Relaxed structures: R-3m RbTmS2(0001) on R-3m Bi2Se3(0001)

2 cells of RbTmS2(0001) on 2 of Bi2Se3(0001), with [11-20] along [1-210]; the film is strained by +4.2% and +4.2% in the plane and −3.4% along its normal. The learned potential PET-MAD placed the film on the substrate, for up to three pairs of terminations. DFT then relaxed up to 6 Å on each side of the interface, with the rest of the substrate held and the rest of the film rigid, and the same atoms of each slab alone.

The interface (12 Bi, 6 Rb, 12 S, 18 Se and 6 Tm atoms), relaxed in r2SCAN+rVV10:
54
Lattice="4.1476 0 0 0 7.1838 0 0 0 64" pbc="T T F"
Se 0.008 0.007 6.519
Se 2.082 3.599 6.519
Bi 2.08 1.204 8.058
Bi 0.006 4.795 8.058
Se 0.005 2.398 9.994
Se 2.079 5.99 9.994
Bi 0 0 11.913
Bi 2.074 3.592 11.913
Se 2.074 1.197 13.472
Se 0 4.789 13.472
Se 0 2.395 16.219
Se 2.074 5.986 16.219
Bi 0 0 17.778
Bi 2.074 3.592 17.778
Se 2.074 1.197 19.713
Se 0 4.789 19.713
Bi 0 2.395 21.648
Bi 2.074 5.986 21.648
Se 0 0 23.207
Se 2.074 3.592 23.207
Se 2.074 1.197 25.954
Se 0 4.789 25.954
Bi 0 2.395 27.513
Bi 2.074 5.986 27.513
Se 4.146 0.007 29.476
Se 2.072 3.588 29.465
Bi 2.071 1.179 31.358
Bi 4.145 4.786 31.379
Se 4.145 2.398 32.931
Se 2.071 5.987 32.943
Rb 2.067 3.513 35.748
S 4.141 2.318 37.86
S 2.067 5.871 37.892
Tm 2.067 1.075 39.197
Tm 4.14 4.712 39.248
S 2.067 3.48 40.635
S 4.141 7.103 40.627
Rb 4.141 2.299 42.925
Rb 2.067 5.891 42.925
S 2.066 1.1 45.216
S 4.14 4.692 45.216
Tm 2.067 3.496 46.598
Tm 4.141 7.088 46.598
S 4.141 2.298 47.98
S 2.067 5.89 47.98
Rb 2.067 1.101 50.27
Rb 4.141 4.693 50.27
S 2.065 3.514 52.556
S 4.139 7.068 52.557
Tm 4.138 2.272 53.971
Tm 2.065 5.912 54.029
S 2.067 1.115 55.408
S 4.139 4.676 55.444
Rb 2.066 3.462 57.454

The strained slab of R-3m RbTmS2(0001) alone (6 Rb, 12 S and 6 Tm atoms), relaxed in r2SCAN+rVV10:
24
Lattice="4.1476 0 0 0 7.1838 0 0 0 35.84" pbc="T T F"
Rb 2.071 3.523 7.174
S 4.144 2.312 9.141
S 2.07 5.881 9.175
Tm 2.071 1.07 10.519
Tm 4.144 4.722 10.569
S 2.07 3.479 11.934
S 4.144 7.107 11.931
Rb 4.144 2.3 14.248
Rb 2.07 5.892 14.248
S 2.069 1.101 16.539
S 4.143 4.693 16.539
Tm 2.07 3.498 17.921
Tm 4.144 7.09 17.921
S 4.144 2.3 19.303
S 2.07 5.892 19.303
Rb 2.07 1.103 21.594
Rb 4.144 4.695 21.594
S 2.068 3.515 23.88
S 4.142 7.07 23.881
Tm 4.142 2.274 25.294
Tm 2.068 5.913 25.352
S 2.071 1.116 26.731
S 4.143 4.677 26.768
Rb 2.069 3.463 28.778
